Relaxed crystal structures

AgHfF6 (C2/m), relaxed in r2SCAN:
{"group": "C2/m", "cell": {"a": 8.039, "b": 8.272, "c": 5.882, "beta": 133.05}, "sites": [["Ag", "2a", 0, 0, 0], ["Hf", "2b", 0, 0.5, 0], ["F", "4g", 0, 0.2569, 0], ["F", "4i", 0.2015, 0, 0.8928], ["F", "4i", 0.3303, 0, 0.5529]]}

Mn7Si3O14 (P21), relaxed in r2SCAN:
{"group": "P2_1", "cell": {"a": 10.512, "b": 4.839, "c": 10.98, "beta": 104.42}, "sites": [["Mn", "2a", 0.0704, 0, 0.1508], ["Mn", "2a", 0.0644, 0.4577, 0.4257], ["Mn", "2a", 0.175, 0.4632, 0.7026], ["Mn", "2a", 0.2532, 0.486, 1.0009], ["Mn", "2a", 0.3275, 0.4891, 0.2999], ["Mn", "2a", 0.4039, 0.5038, 0.5934], ["Mn", "2a", 0.4253, 0.9496, 0.85], ["Si", "2a", 0.1174, 0.0528, 0.857], ["Si", "2a", 0.2765, 0.0629, 0.4515], ["Si", "2a", 0.3858, 0.9146, 0.1492], ["O", "2a", 0.0184, 0.1977, 0.7341], ["O", "2a", 0.0657, 0.6642, 0.5818], ["O", "2a", 0.0844, 0.1962, 0.9801], ["O", "2a", 0.1185, 0.7199, 0.8576], ["O", "2a", 0.1809, 0.188, 0.3199], ["O", "2a", 0.2295, 0.2132, 0.5643], ["O", "2a", 0.2429, 0.7718, 0.1498], ["O", "2a", 0.2591, 0.1971, 0.8491], ["O", "2a", 0.2905, 0.7286, 0.4527], ["O", "2a", 0.3384, 0.6715, 0.7142], ["O", "2a", 0.383, 0.2485, 0.15], ["O", "2a", 0.4197, 0.2201, 0.4569], ["O", "2a", 0.4245, 0.7711, 0.0289], ["O", "2a", 0.4824, 0.7784, 0.2773]]}

AlVO4 (Cmcm), relaxed in r2SCAN:
{"group": "Cmcm", "cell": {"a": 5.497, "b": 8.067, "c": 5.822}, "sites": [["Al", "4a", 0, 0, 0], ["V", "4c", 0, 0.3578, 0.25], ["O", "8f", 0, 0.2334, 0.0257], ["O", "8g", 0.2714, 0.4807, 0.25]]}
